Relaxed structures from a DFT study of these cases:
- the reaction Ca(CH3COO)* + F* → Ca vacancy + CaF(CH3COO)(g) at a top Ca atom (originally bonded to 7 F) on CaF2(111)
- the reaction Ca* + F* + CH3COOH(g) → Ca(CH3COO)* + HF(g) at a top Ca atom (originally bonded to 7 F) on CaF2(111)
- the reaction Ca* + 2 F* → Ca vacancy + CaF2(g) at a top Ca atom (originally bonded to 7 F) on CaF2(111)
- the reaction Ca* + 2 F* + CH3COOH(g) → Ca vacancy + CaF(CH3COO)(g) + HF(g) at a top Ca atom (originally bonded to 7 F) on CaF2(111)
- the etch reaction CaF2(s) + CH3COOH(g) → CaF(CH3COO)(g) + HF(g) of bulk CaF2 (Fm-3m)
- a top Ca atom (originally bonded to 7 F) carrying 1 CH3COO (the surface has 1 F fewer) on CaF2(111)

They can include metastable forms and reference structures, such as a clean host or a free molecule. Learned potentials proposed many of the starting structures, and made any amorphous part.

A slab (2 C, 36 Ca, 71 F, 3 H and 2 O atoms), relaxed in r2SCAN+rVV10 with the first 24 atoms held:
114
Lattice="13.2681 0 0 6.634 11.4905 0 0 0 27.5" pbc="T T F"
F -0.001 0 6.001
F 6.634 0 6
F 3.317 1.915 6
F 9.951 1.915 6.001
F 6.633 3.83 6
F 13.267 3.83 6.002
F 3.317 5.744 6
F 9.951 5.745 6
F 6.634 7.66 6.001
F 13.268 7.66 6.001
F 9.951 9.575 6.001
F 16.585 9.576 6.001
Ca 2.211 -0.001 6.802
Ca 8.845 0 6.802
Ca 5.528 1.914 6.802
Ca 12.162 1.915 6.802
Ca 2.211 3.83 6.802
Ca 8.845 3.83 6.802
Ca 5.528 5.745 6.802
Ca 12.162 5.745 6.802
Ca 8.845 7.66 6.802
Ca 15.479 7.66 6.802
Ca 5.528 9.575 6.802
Ca 12.162 9.575 6.802
F 11.051 -0.001 7.592
F 1.107 1.913 7.589
F 7.737 1.913 7.59
F 4.426 3.834 7.592
F 11.056 3.828 7.588
F 7.739 5.745 7.588
F 14.376 5.744 7.588
F 4.425 7.662 7.591
F 11.057 7.658 7.589
F 7.745 9.579 7.603
F 14.374 9.575 7.588
F 11.05 11.488 7.602
F 5.521 1.904 9.135
F 12.162 1.913 9.131
F 2.214 3.829 9.132
F 8.838 3.827 9.129
F 12.166 5.739 9.13
F 5.539 5.761 9.14
F 8.845 7.66 9.135
F 15.486 7.664 9.131
F 5.541 9.578 9.134
F 12.162 9.575 9.134
F 15.46 11.489 9.14
F 2.21 0.002 9.15
Ca 11.049 0 9.914
Ca 1.106 1.917 9.917
Ca 7.725 1.911 9.922
Ca 4.427 3.834 9.917
Ca 11.054 3.825 9.916
Ca 7.743 5.747 9.922
Ca 14.38 5.745 9.917
Ca 4.433 7.67 9.924
Ca 11.062 7.65 9.919
Ca 14.372 9.574 9.922
Ca 7.757 9.586 9.952
Ca 11.039 11.478 9.953
F 13.252 -0.001 10.713
F 3.327 1.927 10.717
F 9.938 1.913 10.7
F 6.627 3.823 10.7
F 13.268 3.831 10.709
F 9.95 5.734 10.7
F 3.326 5.755 10.702
F 6.66 7.698 10.745
F 13.279 7.656 10.701
F 9.968 9.545 10.725
F 16.596 9.578 10.7
F 13.225 11.484 10.744
F 11.027 0.011 12.247
F 1.108 1.91 12.23
F 7.724 1.909 12.25
F 11.053 3.812 12.24
F 4.427 3.857 12.249
F 7.726 5.72 12.233
F 14.392 5.738 12.242
F 14.404 9.573 12.232
F 11.093 7.597 12.251
F 4.434 7.672 12.253
F 7.808 9.673 12.348
F 10.944 11.477 12.345
Ca 13.203 0.044 13.034
Ca 9.924 1.916 13.036
Ca 3.31 1.986 13.046
Ca 6.633 3.838 13.039
Ca 13.27 3.824 13.043
Ca 9.958 5.704 13.034
Ca 3.331 5.766 13.038
Ca 13.305 7.636 13.034
Ca 16.58 9.58 13.04
Ca 6.653 7.675 13.06
Ca 10.031 9.446 13.113
Ca 13.25 11.483 13.057
F 8.829 0 13.847
F 5.517 1.931 13.833
F 12.127 1.934 13.84
F 8.836 3.815 13.842
F 15.482 3.866 13.841
F 12.179 5.712 13.84
F 5.538 5.761 13.847
F 8.838 7.562 13.79
F 15.496 7.66 13.843
F 12.255 9.531 13.789
F 18.79 9.597 13.839
O 1.955 0.421 14.302
O 9.575 10.185 15.296
C 8.913 11.231 15.353
C 1.804 0.276 16.678
H 0.721 0.414 16.651
H 2.238 1.264 16.843
H 8.71 11.098 17.491

A slab (2 C, 36 Ca, 71 F, 3 H and 2 O atoms), relaxed in r2SCAN+rVV10 with the first 24 atoms held:
114
Lattice="13.2681 0 0 6.634 11.4905 0 0 0 27.5" pbc="T T F"
F -0.001 0 6.001
F 6.634 0 6
F 3.317 1.915 6
F 9.951 1.915 6.001
F 6.633 3.83 6
F 13.267 3.83 6.002
F 3.317 5.744 6
F 9.951 5.745 6
F 6.634 7.66 6.001
F 13.268 7.66 6.001
F 9.951 9.575 6.001
F 16.585 9.576 6.001
Ca 2.211 -0.001 6.802
Ca 8.845 0 6.802
Ca 5.528 1.914 6.802
Ca 12.162 1.915 6.802
Ca 2.211 3.83 6.802
Ca 8.845 3.83 6.802
Ca 5.528 5.745 6.802
Ca 12.162 5.745 6.802
Ca 8.845 7.66 6.802
Ca 15.479 7.66 6.802
Ca 5.528 9.575 6.802
Ca 12.162 9.575 6.802
F 1.107 1.913 7.59
F 7.737 1.914 7.59
F 4.426 3.834 7.592
F 11.056 3.828 7.588
F 7.74 5.744 7.588
F 14.376 5.744 7.588
F 4.424 7.661 7.59
F 11.057 7.659 7.589
F 7.745 9.58 7.603
F 14.374 9.575 7.588
F 11.05 11.488 7.603
F 17.684 11.489 7.592
F 5.521 1.905 9.134
F 12.162 1.911 9.131
F 2.214 3.829 9.131
F 8.839 3.827 9.13
F 12.165 5.739 9.128
F 5.539 5.761 9.14
F 8.844 7.659 9.134
F 15.485 7.663 9.13
F 5.54 9.577 9.134
F 12.163 9.576 9.134
F 15.46 11.489 9.139
F 2.209 0.002 9.151
Ca 7.725 1.911 9.922
Ca 14.372 1.917 9.916
Ca 4.428 3.836 9.915
Ca 11.054 3.825 9.915
Ca 7.743 5.747 9.921
Ca 14.379 5.745 9.915
Ca 4.433 7.67 9.923
Ca 11.061 7.651 9.919
Ca 14.37 9.573 9.921
Ca 17.683 11.489 9.914
Ca 7.758 9.585 9.952
Ca 11.038 11.479 9.952
F 3.327 1.928 10.715
F 9.938 1.912 10.701
F 6.627 3.823 10.7
F 13.267 3.83 10.706
F 9.95 5.735 10.7
F 3.326 5.755 10.702
F 6.66 7.696 10.744
F 13.277 7.656 10.7
F 9.968 9.545 10.723
F 16.594 9.577 10.7
F 13.224 11.485 10.744
F 19.886 11.488 10.714
F 11.028 0.009 12.248
F 1.107 1.911 12.229
F 11.054 3.812 12.24
F 4.428 3.858 12.249
F 7.727 5.72 12.233
F 14.39 5.738 12.24
F 14.402 9.573 12.233
F 7.723 1.91 12.252
F 11.092 7.598 12.252
F 4.435 7.672 12.252
F 7.807 9.668 12.346
F 10.942 11.478 12.345
Ca 13.206 0.042 13.039
Ca 9.924 1.914 13.037
Ca 3.311 1.989 13.039
Ca 6.633 3.837 13.039
Ca 13.27 3.825 13.041
Ca 9.956 5.703 13.034
Ca 3.331 5.767 13.037
Ca 13.301 7.634 13.033
Ca 16.579 9.579 13.039
Ca 6.652 7.673 13.059
Ca 10.026 9.445 13.116
Ca 13.247 11.481 13.059
F 8.828 0 13.847
F 5.514 1.93 13.836
F 12.128 1.932 13.84
F 8.837 3.815 13.842
F 15.482 3.868 13.841
F 12.18 5.713 13.84
F 5.537 5.76 13.847
F 8.838 7.561 13.792
F 15.496 7.659 13.843
F 12.252 9.531 13.79
F 18.79 9.595 13.837
O 1.967 0.42 14.296
O 9.594 10.194 15.302
C 8.972 11.265 15.354
C 1.97 0.383 16.681
H 2.334 1.411 16.729
H 0.882 0.435 16.763
H 9.008 11.29 17.504

A molecule (2 C, 1 Ca, 1 F, 3 H and 2 O atoms), relaxed in r2SCAN+rVV10:
9
pbc="F F F"
Ca 1.384 -0.023 2.058
F 1.597 -0.342 4
O 0.054 1.076 0.581
C 0.002 0.031 -0.143
C -0.786 0.064 -1.422
O 0.618 -1.036 0.175
H -1.579 0.805 -1.366
H -0.109 0.349 -2.231
H -1.181 -0.923 -1.652
